Relaxed structures: I4/mcm TlSe(100) on I4/mcm TlInSe2(100)

1 cell of TlSe(100) on 1 of TlInSe2(100), with [001] along [001]; the film is strained by +0.3% and −2.5% in the plane and +1.5% along its normal. The learned potential PET-MAD placed the film on the substrate, for up to three pairs of terminations. DFT then relaxed up to 6 Å on each side of the interface, with the rest of the substrate held and the rest of the film rigid, and the same atoms of each slab alone.

The interface (12 In, 48 Se and 36 Tl atoms), relaxed in r2SCAN+rVV10:
96
Lattice="6.8662 0 0 0 8.0701 0 0 0 60.48" pbc="T T F"
Se 6.859 1.442 6.527
Se 3.423 6.632 6.525
In 1.712 0.009 7.825
In 5.144 8.065 7.821
Tl 5.144 4.011 8.009
Tl 1.711 4.059 8.012
Se 3.433 1.412 9.264
Se 6.864 6.66 9.262
Se 0 2.636 10.533
Se 3.433 5.432 10.532
Tl 1.716 0 11.926
Tl 5.15 0 11.926
In 1.716 4.035 11.926
In 5.15 4.035 11.926
Se 3.433 2.634 13.327
Se 0 5.436 13.327
Se 0 1.401 14.56
Se 3.433 6.669 14.56
In 1.716 0 15.961
In 5.15 0 15.961
Tl 1.716 4.035 15.961
Tl 5.15 4.035 15.961
Se 3.433 1.401 17.362
Se 0 6.669 17.362
Se 0 2.634 18.595
Se 3.433 5.436 18.595
Tl 1.716 0 19.996
Tl 5.15 0 19.996
In 1.716 4.035 19.996
In 5.15 4.035 19.996
Se 3.433 2.634 21.397
Se 0 5.436 21.397
Se 0 1.401 22.63
Se 3.433 6.669 22.63
In 1.716 0 24.031
In 5.15 0 24.031
Tl 1.716 4.035 24.031
Tl 5.15 4.035 24.031
Se 3.434 1.399 25.437
Se 0 6.673 25.438
Se 0.003 2.638 26.677
Se 3.436 5.439 26.676
Tl 1.742 0.011 28.065
In 1.717 4.043 28.073
In 5.151 4.036 28.074
Tl 5.175 8.068 28.066
Se 3.432 2.639 29.48
Se 6.865 5.442 29.48
Se 6.863 1.466 30.66
Se 3.43 6.614 30.659
Tl 1.718 0.014 32.12
Tl 5.126 4.027 32.11
Tl 1.693 4.053 32.11
Tl 5.152 8.066 32.12
Se 3.44 1.472 33.587
Se 0.007 6.607 33.587
Se 0.006 2.572 34.697
Se 3.441 5.513 34.697
Tl 1.722 4.046 36.149
Tl 1.72 0.005 36.15
Tl 5.155 0.008 36.151
Tl 5.154 4.038 36.152
Se 3.435 2.611 37.634
Se 0.004 5.47 37.637
Se 0.008 1.438 38.747
Se 3.439 6.65 38.744
Tl 1.721 0.003 40.233
Tl 5.155 0.011 40.229
Tl 1.722 4.043 40.231
Tl 5.153 4.04 40.23
Se 3.437 1.435 41.717
Se 0.002 6.646 41.715
Se 0.006 2.615 42.824
Se 3.441 5.473 42.827
Tl 1.72 0.005 44.311
Tl 5.155 0.008 44.312
Tl 1.722 4.046 44.309
Tl 5.154 4.038 44.313
Se 3.435 2.611 45.795
Se 0.004 5.47 45.798
Se 0.008 1.438 46.908
Se 3.439 6.65 46.905
Tl 1.721 0.003 48.393
Tl 5.155 0.011 48.39
Tl 1.722 4.043 48.392
Tl 5.153 4.04 48.391
Se 3.436 1.456 49.858
Se 0.003 6.627 49.859
Se 0.002 2.584 51.03
Se 3.438 5.497 51.034
Tl 1.703 0.002 52.326
Tl 5.135 0.012 52.328
Tl 1.716 4.044 52.554
Tl 5.152 4.04 52.562
Se 3.431 2.539 53.892
Se 0.003 5.559 53.883

The strained slab of I4/mcm TlSe(100) alone (24 Se and 24 Tl atoms), relaxed in r2SCAN+rVV10:
48
Lattice="6.8662 0 0 0 8.0701 0 0 0 38.4" pbc="T T F"
Se 0.046 1.51 7.621
Se 3.476 6.585 7.618
Tl 5.161 0.064 8.976
Tl 1.727 8.026 8.98
Tl 1.626 3.926 9.174
Tl 5.056 4.167 9.171
Se 3.417 1.479 10.505
Se 6.849 6.607 10.501
Se 0.013 2.589 11.611
Se 3.448 5.503 11.612
Tl 1.725 0.008 13.088
Tl 5.161 0.01 13.089
Tl 1.728 4.049 13.087
Tl 5.16 4.04 13.09
Se 3.44 2.614 14.572
Se 0.01 5.472 14.575
Se 0.013 1.44 15.685
Se 3.445 6.653 15.682
Tl 1.727 0.005 17.171
Tl 5.161 0.014 17.167
Tl 1.728 4.045 17.17
Tl 5.159 4.043 17.169
Se 3.443 1.437 18.655
Se 0.007 6.649 18.653
Se 0.012 2.617 19.763
Se 3.446 5.475 19.766
Tl 1.725 0.008 21.249
Tl 1.728 4.049 21.248
Tl 5.161 0.01 21.25
Tl 5.16 4.04 21.251
Se 3.44 2.614 22.733
Se 0.01 5.472 22.736
Se 0.013 1.44 23.846
Se 3.445 6.653 23.843
Tl 1.727 0.005 25.332
Tl 5.161 0.014 25.328
Tl 1.728 4.045 25.33
Tl 5.159 4.043 25.329
Se 3.442 1.458 26.796
Se 0.009 6.629 26.797
Se 0.008 2.586 27.968
Se 3.443 5.5 27.972
Tl 1.708 0.004 29.264
Tl 5.141 0.015 29.266
Tl 1.722 4.046 29.493
Tl 5.158 4.042 29.5
Se 3.436 2.541 30.831
Se 0.009 5.561 30.821
